Relaxed structures: amorphous In66Ge19Ga15 oxide

A learned potential made each cell by melting and quenching, and DFT then relaxed it at 0 K.

A cell of the glass, with its volume free (Ga6Ge7In26O62), relaxed in r2SCAN+rVV10:
101
Lattice="10.8495 0 0 0 10.8495 0 0 0 10.8495" pbc="T T T"
In 8.347 6.434 0.177
In 8.468 0.239 0.291
In 0.575 1.461 0.313
O 6.515 5.336 0.351
O 2.14 5.605 0.355
O 4.524 7.218 0.357
O 9.15 4.436 0.506
In 5.882 8.948 0.572
O 2.125 2.597 0.75
Ge 2.842 7.219 0.653
In 0.248 8.91 0.741
In 5.862 2.034 0.897
O 10.442 6.888 0.919
O 3.831 10.104 0.938
O 4.503 3.671 1.101
O 7.734 8.024 1.385
O 6.736 0.049 1.495
O 1.124 10.643 1.507
O 9.72 1.685 1.728
Ga 8.936 3.372 2.012
O 1.984 7.836 2.09
In 5.61 5.035 2.244
O 9.593 9.772 2.204
O 7.106 3.246 2.387
In 3.145 2.756 2.612
O 5.401 8.888 2.635
O 4.839 1.472 2.66
In 0.471 6.115 2.713
Ge 8.639 8.436 2.829
In 2.645 9.823 2.789
O 1.867 4.504 3.056
Ga 5.653 10.711 3.175
O 9.902 4.397 3.274
O 4.398 6.546 3.279
In 10.735 0.351 3.363
O 6.956 6.265 3.454
O 9.618 7.184 3.55
O 1.578 1.673 3.553
Ge 5.797 7.607 3.779
O 4.553 3.871 3.897
O 7.558 8.91 4.101
O 1.033 9.609 4.174
O 4.021 10.306 4.212
In 6.224 2.641 4.296
In 0.636 3.3 4.372
O 6.593 0.621 4.599
In 3.052 5.511 4.559
In 8.65 5.553 4.596
O 9.716 1.548 4.733
O 1.018 6.364 4.735
O 7.619 3.865 5.252
O 5.652 8.066 5.464
In 1.146 8.181 5.693
O 2.39 4.01 5.893
In 7.421 9.989 5.865
O 10.515 3.518 6.146
O 3.191 6.976 6.119
In 3.92 10.358 6.225
O 5.407 4.961 6.387
Ge 9.626 1.916 6.481
O 9.174 6.036 6.527
Ga 4.967 6.7 6.478
O 3.378 1.35 6.926
O 8.676 0.335 7.023
Ga 7.06 4.038 7.037
O 2.266 9.394 7.024
In 4.03 3.464 7.138
O 10.397 8.609 7.138
O 5.888 2.525 7.183
O 5.794 10.258 7.221
O 0.268 1.106 7.29
In 0.949 4.592 7.347
O 7.706 8.412 7.373
O 8.498 2.808 7.589
Ge 9.144 7.398 7.589
Ga 1.929 1.454 8.008
O 1.439 6.422 8.171
O 5.014 7.278 8.217
In 2.903 7.905 8.349
In 10.138 10.402 8.349
O 2.361 3.216 8.513
Ga 6.213 8.81 8.528
In 6.308 1.072 8.596
O 7.224 4.996 8.654
O 4.469 4.845 9.111
O 10.791 4.222 9.154
O 9.447 6.905 9.246
O 4.187 9.484 9.18
O 1.92 0.403 9.59
In 8.926 3.361 9.552
Ge 5.873 5.854 9.566
O 6.85 10.152 9.745
O 9.889 1.366 9.807
O 6.734 7.487 9.875
O 4.598 1.367 9.988
In 0.419 6.056 9.969
O 9.756 9.629 10.211
Ge 3.554 10.78 10.187
O 7.336 2.031 10.25
O 1.855 8.127 10.279
In 3.14 3.893 10.381

A cell of the glass, with its volume free (Ga6Ge8In26O64), relaxed in r2SCAN+rVV10:
104
Lattice="11.1058 0 0 0 11.1058 0 0 0 11.1058" pbc="T T T"
O 0.793 0.25 0.102
In 5.269 5.004 0.333
O 8.177 7.629 0.503
O 4.8 2.875 0.588
Ge 10.629 3.747 0.768
In 1.508 9.628 0.847
In 7.643 2.688 1.101
O 1.242 3.873 1.065
O 3.108 8.332 1.124
O 10.889 8.476 1.177
O 8.752 10.451 1.226
O 6.477 0.913 1.323
O 9.829 2.236 1.259
O 7.043 4.625 1.325
In 2.082 6.352 1.615
O 6.13 9.246 1.617
O 3.295 0.81 1.703
In 3.038 3.014 1.732
O 9.855 4.994 1.73
O 3.705 5.071 1.715
Ge 7.154 10.592 2.029
In 7.878 6.331 2.318
Ga 9.763 9.312 2.402
In 4.61 8.26 2.679
O 5.816 6.586 2.883
O 1.745 9.792 2.963
O 0.841 6.213 3.202
Ge 2.993 10.996 3.176
O 7.629 2.381 3.262
O 8.708 8.131 3.297
O 10.334 10.644 3.54
O 3.167 7.022 3.583
O 3.166 3.504 3.766
In 10.44 4.866 3.789
In 4.44 5.242 3.838
O 4.428 10.132 3.781
O 7.499 10.732 3.755
In 9.092 1.133 4.152
O 8.548 5.487 4.174
O 10.51 2.855 4.41
O 2.194 0.668 4.548
Ge 6.527 2.465 4.673
Ge 1.779 6.592 4.745
O 5.086 1.445 4.804
O 5.986 4.144 4.863
In 7.829 9.044 5.031
In 0.666 10.238 4.99
In 3.103 2.348 5.448
O 0.353 5.629 5.543
O 6.646 7.452 5.499
O 1.233 8.181 5.452
Ga 4.785 10.706 5.627
O 3.058 5.71 5.689
O 7.778 1.975 5.822
O 10.373 0.715 5.94
In 7.366 5.502 5.853
Ge 10.875 2.418 6.078
O 9.681 9.083 6.095
O 3.947 9.103 6.334
O 6.414 10.152 6.315
In 10.444 7.167 6.473
O 1.365 2.638 6.718
O 3.742 0.606 6.917
O 4.029 3.258 7.133
In 5.417 7.883 7.128
O 5.499 5.764 7.166
O 8.841 6.162 7.249
O 1.078 10.363 7.316
O 9.944 3.23 7.38
In 2.284 8.652 7.473
In 3.239 5.167 7.704
In 10.127 10.336 7.746
O 7.345 4.051 7.809
In 8.053 2.146 8.038
O 0.682 7.443 8.025
Ge 4.29 1.804 8.089
O 8.415 0.167 8.179
O 3.572 7.216 8.41
In 6.539 10.515 8.403
O 5.941 1.513 8.565
Ga 0.294 3.178 8.645
O 1.402 4.661 8.637
Ge 6.02 4.911 8.6
O 6.764 8.437 8.639
O 11.097 1.385 8.99
In 8.873 5.283 9.129
In 1.683 0.182 9.259
O 4.546 4.457 9.404
Ga 0.761 6.239 9.397
O 3.322 1.457 9.538
O 2.417 9.361 9.749
O 9.964 9.734 9.791
O 6.981 5.632 9.874
O 10.185 6.605 10.019
O 10.334 3.964 10.089
O 8.212 1.986 10.236
O 5.449 10.26 10.182
Ga 3.374 7.793 10.283
O 1.961 6.599 10.691
In 6.467 8.372 10.719
In 9.821 0.656 10.764
Ga 9.738 8.208 10.808
O 4.935 7.045 10.932
In 4.841 0.902 11.1

A cell of the glass, with its volume free (Ga6Ge7In26O62), relaxed in r2SCAN+rVV10:
101
Lattice="10.8877 0 0 0 10.8877 0 0 0 10.8877" pbc="T T T"
O 6.774 9.133 0.077
Ge 3.498 6.305 0.19
Ge 9.497 5.249 0.43
O 3.683 10.072 0.436
In 6.044 4.627 0.713
O 2.029 6.915 0.82
O 8.407 0.123 0.905
In 5.134 1.402 0.941
In 1.845 3.003 1.047
O 5.042 6.645 1.03
O 7.866 5.729 1.065
In 9.592 1.785 1.204
O 6.72 2.73 1.196
O 10.119 3.855 1.349
O 0.938 9.362 1.479
O 10.341 6.488 1.708
Ga 2.773 9.44 1.905
O 3.549 2.239 1.961
O 0.566 1.912 2.34
O 9.079 8.763 2.283
In 7.267 9.745 2.284
O 5.575 10.847 2.279
O 2.048 4.453 2.546
O 5.445 4.617 2.783
In 1.365 6.33 2.811
In 8.513 6.811 2.802
Ga 10.681 9.265 2.945
O 3.227 7.879 2.99
O 6.638 7.86 3.145
O 8.723 2.003 3.153
In 4.951 6.65 3.229
In 7.034 3.23 3.329
O 2.877 10.535 3.429
In 10.326 3.671 3.52
In 3.713 3.564 3.621
O 8.536 4.871 3.617
O 0.678 7.941 3.919
O 10.622 10.605 4.147
In 1.385 1.037 4.159
In 5.132 0.189 4.276
O 5.375 2.243 4.407
O 7.342 10.357 4.426
O 3.607 5.523 4.686
O 0.423 5.141 4.815
In 9.018 0.801 4.89
In 2.806 8.904 4.901
O 8.633 7.101 5.016
O 10.671 2.3 5.124
O 2.573 2.562 5.052
O 4.855 9.223 5.13
O 6.093 6.167 5.183
In 6.833 8.377 5.295
O 7.538 3.529 5.395
Ga 7.875 5.352 5.429
In 10.737 7.123 5.685
O 2.113 10.751 5.969
Ge 4.634 5.672 6.136
In 1.15 3.589 6.212
O 1.701 8.05 6.389
In 6.115 2.66 6.527
O 7.92 1.058 6.65
O 9.915 8.942 6.665
O 5.183 0.76 6.863
O 4.628 4.124 7.038
Ga 3.287 0.733 7.097
O 4.359 7.065 7.078
O 7.748 5.757 7.234
O 6.995 8.881 7.35
In 0.729 9.783 7.515
Ga 6.778 10.683 7.461
O 10.39 6.298 7.551
O 2.385 2.208 7.847
O 10.868 0.783 7.909
O 10.715 3.339 7.912
O 2.019 5.143 7.966
In 8.869 7.76 8.007
In 2.563 7.24 8.089
O 7.196 3.217 8.261
In 8.873 1.993 8.35
O 3.145 10.307 8.42
Ga 0.197 5.015 8.697
Ge 7.512 4.971 8.803
In 3.423 3.743 8.907
O 7.519 0.285 9.119
Ge 0.713 1.935 9.106
O 1.225 8.466 9.108
O 7.84 6.79 9.484
O 5.891 5.145 9.583
O 3.928 7.314 9.701
O 8.835 4.336 9.84
O 9.49 9.063 9.796
O 4.239 1.595 9.95
Ge 3.115 0.166 9.995
O 1.385 3.438 9.963
In 5.998 7.455 10.009
O 10.015 1.801 10.071
O 10.73 5.996 10.216
Ge 8.157 10.057 10.338
O 1.549 0.855 10.354
O 3.658 4.548 10.859
In 0.239 8.002 10.863

A cell of the glass, with its volume free (Ga5Ge8In25O61), relaxed in r2SCAN+rVV10:
99
Lattice="10.8296 0 0 0 10.8296 0 0 0 10.8296" pbc="T T T"
Ge 2.017 3.287 0.114
O 7.314 5.626 0.128
Ge 5.577 5.385 0.272
O 3.457 2.345 0.437
O 4.299 10.225 0.435
Ge 10.483 1.185 0.548
Ga 7.755 2.304 0.637
O 2.139 4.972 0.687
O 6.812 9.131 0.948
O 0.735 2.579 1.076
Ga 8.957 5.216 1.096
O 5.97 1.685 1.201
Ge 8.383 8.383 1.216
In 2.451 9.655 1.44
O 0.821 0.159 1.634
O 8.992 1.151 1.565
O 4.919 4.688 1.679
O 3.303 7.689 1.7
O 8.075 3.697 1.915
O 8.794 6.886 2.104
O 9.378 9.459 2.143
In 5.698 10.6 2.051
O 10.261 4.674 2.331
In 4.395 2.813 2.403
In 1.373 5.061 2.663
O 6.193 6.859 2.673
Ge 4.622 7.527 2.841
O 3.395 0.779 3.153
O 1.11 6.984 3.31
Ge 9.293 3.567 3.397
O 2.707 3.776 3.436
O 4.904 9.201 3.401
In 8.719 0.223 3.457
In 1.298 1.181 3.466
In 10.507 8.479 3.588
O 2.214 9.279 3.7
O 6.717 0.328 3.757
O 0.167 2.925 4.014
In 7.699 6.674 4.035
O 3.845 6.797 4.247
O 8.569 2.197 4.257
O 5.093 3.178 4.344
O 10.559 10.626 4.277
O 8.777 4.897 4.504
Ga 3.758 10.213 4.5
Ge 2.191 7.636 4.716
O 8.693 8.42 4.657
In 6.615 2.004 5.097
In 3.735 4.667 5.079
O 0.568 8.212 5.528
O 1.559 0.987 5.743
O 2.093 6.119 5.733
O 4.692 0.454 5.81
O 3.226 8.929 5.961
In 0.47 3.001 6.07
O 7.466 6.447 6.178
O 6.262 8.893 6.313
In 0.295 10.216 6.286
O 7.047 3.582 6.357
Ga 8.438 4.803 6.418
O 2.502 3.483 6.504
In 8.308 8.422 6.749
O 7.31 0.9 6.841
In 3.259 1.552 6.879
O 10.399 4.793 6.859
O 4.681 5.263 6.895
In 5.517 7.103 7.125
Ga 5.952 10.532 7.061
In 0.705 6.623 7.172
O 9.47 10.04 7.545
O 10.194 2.192 7.607
Ge 2.982 9.247 7.73
O 1.259 8.921 7.867
O 9.811 7.426 8.005
O 3.102 0.048 8.314
O 4.49 2.464 8.287
In 6.384 3.527 8.286
In 3.293 4.446 8.305
O 8.237 4.618 8.355
In 8.72 1.019 8.496
O 4.071 8.127 8.488
O 6.885 7.677 8.64
O 2.037 6.064 8.739
O 5.847 10.496 8.911
In 10.265 3.852 8.994
O 1.61 3.315 9.239
In 8.433 6.467 9.32
In 10.684 8.989 9.463
O 5.088 4.547 9.609
O 7.035 2.022 9.673
O 10.273 0.126 9.958
In 4.857 1.205 10.033
In 5.595 8.746 10.005
O 9.446 2.452 10.356
O 9.99 5.417 10.383
O 9.027 8.198 10.453
In 2.661 6.849 10.578
O 4.811 6.92 10.685
O 1.464 8.534 10.748

A cell of the glass, with its volume free (Ga6Ge7In26O62), relaxed in r2SCAN+rVV10:
101
Lattice="10.7457 0 0 0 10.7457 0 0 0 10.7457" pbc="T T T"
O 6.57 9.688 0.026
O 7.789 4.06 0.062
In 4.295 5.501 0.063
Ga 1.277 7.404 0.664
O 0.069 9.055 0.709
Ge 0.72 10.726 0.743
O 10.459 3.82 0.756
In 8.662 9.283 0.786
O 4.637 0.822 0.885
In 9.101 5.441 0.873
O 2.397 5.479 0.859
O 7.786 7.097 0.944
O 5.163 7.561 0.883
O 7.338 1.592 1.041
O 10.258 1.09 1.428
In 6.24 3.33 1.401
O 2.31 2.598 1.475
In 5.327 9.751 1.74
Ge 6.337 6.752 1.935
O 5.446 5.205 1.974
O 1.874 10.469 2.068
In 0.395 2.849 2.45
O 1.418 7.121 2.509
O 7.537 9.84 2.537
In 3.15 1.35 2.874
O 8.878 5.107 2.876
In 2.861 5.485 3.013
O 4.163 8.724 3.009
In 7.703 1.124 3.095
O 9.74 8.126 3.096
In 1.016 9.008 3.403
O 6.675 2.967 3.506
O 6.802 7.23 3.522
O 9.378 2.472 3.634
O 4.775 0.457 3.737
O 1.093 4.507 3.827
In 10.361 6.259 3.891
O 3.57 3.519 3.979
O 1.45 1.848 4.125
Ga 8.241 3.989 4.307
O 4.013 6.381 4.486
In 8.471 9.024 4.493
Ge 4.234 9.663 4.534
O 2.472 9.659 4.769
Ge 5.622 6.852 4.872
O 10.581 10.031 4.894
O 8.076 0.315 4.99
O 6.635 5.186 5.039
Ge 1.996 3.312 5.134
O 5.769 8.786 5.065
In 10.141 1.274 5.238
In 5.33 3.38 5.231
O 0.782 7.374 5.254
O 9.286 5.262 5.432
O 8.235 2.998 6.042
O 2.447 4.83 6.134
O 5.5 1.537 6.236
O 8.527 7.846 6.215
O 3.224 2.504 6.35
O 0.529 2.839 6.272
Ga 7.752 6.174 6.337
Ga 1.557 6.355 6.518
In 1.197 9.413 6.456
O 4.308 10.039 6.457
O 5.976 6.998 6.682
In 7.441 1.244 6.864
Ge 3.903 0.941 7.039
Ga 5.793 8.935 7
In 9.756 4.053 7.129
O 2.116 0.381 7.298
O 9.66 0.737 7.343
O 5.467 4.113 7.261
O 2.437 7.828 7.28
In 3.55 4.164 7.795
O 7.099 10.067 7.801
O 0.426 5.622 7.854
O 8.317 5.457 8.007
O 10.595 8.963 7.991
In 0.746 1.591 8.24
In 9.816 7.098 8.439
Ga 9.026 9.944 8.397
O 4.808 8.493 8.66
O 4.372 1.127 8.763
Ge 3.24 7.693 8.828
O 7.347 2.11 8.886
In 6.751 4.163 8.897
O 10.227 3.123 8.987
O 3.153 5.901 8.985
O 2.228 3.192 9.065
O 8.462 8.297 9.422
O 5.911 5.891 9.607
In 6.471 7.814 9.809
In 6.14 0.768 9.94
O 9.114 0.093 10.041
In 0.988 4.583 9.988
O 1.462 0.686 10.075
O 2.483 8.236 10.289
In 3.246 1.91 10.459
In 9.045 2.185 10.546
O 4.879 3.439 10.507
O 10.66 6.411 10.471

A cell of the glass, with its volume free (Ga6Ge7In26O62), relaxed in r2SCAN+rVV10:
101
Lattice="10.9274 0 0 0 10.9274 0 0 0 10.9274" pbc="T T T"
O 1.929 5.831 0.06
Ga 8.824 8.421 0.336
O 5.092 9.067 0.346
In 0.847 10.014 0.298
O 5.957 1.398 0.579
O 8.73 10.234 0.578
O 8.838 4.834 0.829
O 3.616 3.213 0.891
In 4.453 0.017 1.167
O 6.297 6.459 1.296
O 0.872 3.35 1.351
In 2.256 7.353 1.426
O 9.234 1.879 1.466
In 4.941 4.649 1.605
In 7.528 0.573 1.709
O 0.706 0.686 1.747
O 8.946 7.504 1.923
Ga 2.444 2.532 2.12
O 0.618 8.821 2.116
In 10.288 4.333 2.326
In 5.286 8.103 2.298
O 3.346 8.982 2.428
O 3.753 6.244 2.483
O 3.294 0.93 2.643
Ga 7.62 6.038 2.614
O 6.003 10.165 2.635
O 0.594 6.272 2.656
Ge 10.236 1.115 2.782
O 6.577 4.339 2.85
Ge 10.433 7.699 2.906
O 9.282 10.725 3.408
O 6.939 1.606 3.594
O 2.453 3.665 3.566
O 9.074 5.42 3.589
O 10.331 2.62 3.737
O 6.567 7.169 3.766
In 2.426 10.203 3.8
In 2.26 5.788 4.039
Ge 6.596 3.206 4.206
In 5.79 0.067 4.524
O 9.937 7.97 4.56
O 1.13 0.64 4.682
O 4.924 3.057 4.752
In 1.112 2.844 4.929
O 1.902 7.979 4.854
O 0.767 4.923 5.264
In 9.234 9.853 5.364
O 3.852 10.535 5.371
O 7.586 3.797 5.51
O 3.631 5.482 5.528
In 9.853 5.786 5.537
Ga 6.776 7.562 5.542
O 7.026 9.405 5.476
Ge 3.993 3.806 6.041
O 8.517 0.63 6.276
O 5.727 0.97 6.43
O 8.169 6.617 6.425
Ge 1.137 8.191 6.417
Ga 0.976 0.462 6.539
O 2.598 2.849 6.466
O 0.228 9.723 6.48
O 0.084 2.031 6.851
In 8.814 2.51 6.903
O 5.76 6.849 6.883
Ge 4.187 0.296 7.081
O 9.743 4.379 7.106
O 10.895 7.082 7.136
In 6.834 4.922 7.225
In 3.803 6.446 7.401
In 6.973 10.46 7.437
O 4.798 4.321 7.525
O 2.428 0.226 7.654
O 2.367 8.067 7.718
O 8.75 9.307 7.669
In 0.7 3.846 7.856
O 4.912 9.813 7.947
O 7.281 3.111 8.173
O 2.146 5.285 8.321
In 8.982 7.357 8.308
O 4.361 1.516 8.6
O 7.478 0.572 9.145
O 7.742 5.512 9.11
Ga 2.641 1.246 9.258
In 1.162 6.955 9.343
O 4.316 6.968 9.376
In 9.242 10.497 9.399
O 1.746 2.813 9.514
O 9.887 3.312 9.507
O 10.207 6.085 9.523
In 6.124 2.218 9.586
In 3.882 9.027 9.586
O 0.167 0.467 9.733
O 7.656 7.976 9.932
Ge 9.115 4.799 10.028
In 3.143 4.416 10.074
In 6.16 6.521 10.14
O 10.346 8.681 10.128
O 5.3 4.487 10.375
O 2.079 8.462 10.54
O 2.877 0.016 10.598
In 10.874 2.159 10.905
